Relaxed structures: CdScBi

In CdScBi, a fraction x of the Sc atoms was replaced by Zr. Every composition used one cell of 12 atoms with 4 of these sites, and the atoms and the lattice relaxed.

CdScBi (P4/nmm), relaxed in BEEF-vdW (VASP):
{"group": "P4/nmm", "origin": 2, "cell": {"a": 4.862, "c": 7.035}, "sites": [["Bi", "2c", 0.25, 0.25, 0.2748], ["Cd", "2c", 0.25, 0.25, 0.7125], ["Sc", "2a", 0.25, 0.75, 0]]}

Cd4ZrSc3Bi4 (I-42m), relaxed in PBEsol (GPAW):
{"group": "I-42m", "cell": {"a": 6.541, "c": 13.962}, "sites": [["Bi", "8i", 0.2493, 0.2493, 0.6452], ["Cd", "8i", 0.2487, 0.2487, 0.3565], ["Sc", "2b", 0, 0, 0.5], ["Sc", "4c", 0, 0.5, 0], ["Zr", "2a", 0, 0, 0]]}

Cd4ZrSc3Bi4 (I-42m), relaxed in BEEF-vdW (VASP):
{"group": "I-42m", "cell": {"a": 6.784, "c": 14.243}, "sites": [["Bi", "8i", 0.2485, 0.2485, 0.6404], ["Cd", "8i", 0.2499, 0.2499, 0.3569], ["Sc", "2b", 0, 0, 0.5], ["Sc", "4c", 0, 0.5, 0], ["Zr", "2a", 0, 0, 0]]}

Cd2ZrScBi2 (P-4m2), relaxed in r2SCAN (VASP):
{"group": "P-4m2", "cell": {"a": 4.663, "c": 7.114}, "sites": [["Bi", "2g", 0, 0.5, 0.7112], ["Cd", "2g", 0, 0.5, 0.29], ["Sc", "1b", 0.5, 0.5, 0], ["Zr", "1a", 0, 0, 0]]}

Cd2ZrScBi2 (P-4m2), relaxed in PBEsol (GPAW):
{"group": "P-4m2", "cell": {"a": 4.569, "c": 7.074}, "sites": [["Bi", "2g", 0, 0.5, 0.7058], ["Cd", "2g", 0, 0.5, 0.2878], ["Sc", "1b", 0.5, 0.5, 0], ["Zr", "1a", 0, 0, 0]]}

Cd2ZrScBi2 (P-4m2), relaxed in BEEF-vdW (VASP):
{"group": "P-4m2", "cell": {"a": 4.72, "c": 7.237}, "sites": [["Bi", "2g", 0, 0.5, 0.7129], ["Cd", "2g", 0, 0.5, 0.286], ["Sc", "1b", 0.5, 0.5, 0], ["Zr", "1a", 0, 0, 0]]}

Cd4Zr3ScBi4 (I-42m), relaxed in PBEsol (GPAW):
{"group": "I-42m", "cell": {"a": 6.4, "c": 14.307}, "sites": [["Bi", "8i", 0.2496, 0.2496, 0.8515], ["Cd", "8i", 0.2484, 0.2484, 0.6445], ["Sc", "2b", 0, 0, 0.5], ["Zr", "2a", 0, 0, 0], ["Zr", "4c", 0, 0.5, 0]]}

Cd4Zr3ScBi4 (I-42m), relaxed in BEEF-vdW (VASP):
{"group": "I-42m", "cell": {"a": 6.584, "c": 14.688}, "sites": [["Bi", "8i", 0.25, 0.25, 0.8541], ["Cd", "8i", 0.2495, 0.2495, 0.6432], ["Sc", "2b", 0, 0, 0.5], ["Zr", "2a", 0, 0, 0], ["Zr", "4c", 0, 0.5, 0]]}

CdZrBi (P4/nmm), relaxed in r2SCAN (VASP):
{"group": "P4/nmm", "origin": 2, "cell": {"a": 4.547, "c": 7.326}, "sites": [["Bi", "2c", 0.25, 0.25, 0.2972], ["Cd", "2c", 0.25, 0.25, 0.7082], ["Zr", "2a", 0.25, 0.75, 0]]}

CdZrBi (P4/nmm), relaxed in PBEsol (GPAW):
{"group": "P4/nmm", "origin": 2, "cell": {"a": 4.477, "c": 7.251}, "sites": [["Bi", "2c", 0.25, 0.25, 0.2999], ["Cd", "2c", 0.25, 0.25, 0.7093], ["Zr", "2a", 0.25, 0.75, 0]]}

CdZrBi (P4/nmm), relaxed in BEEF-vdW (VASP):
{"group": "P4/nmm", "origin": 2, "cell": {"a": 4.595, "c": 7.458}, "sites": [["Bi", "2c", 0.25, 0.25, 0.7038], ["Cd", "2c", 0.25, 0.25, 0.2872], ["Zr", "2a", 0.25, 0.75, 0]]}
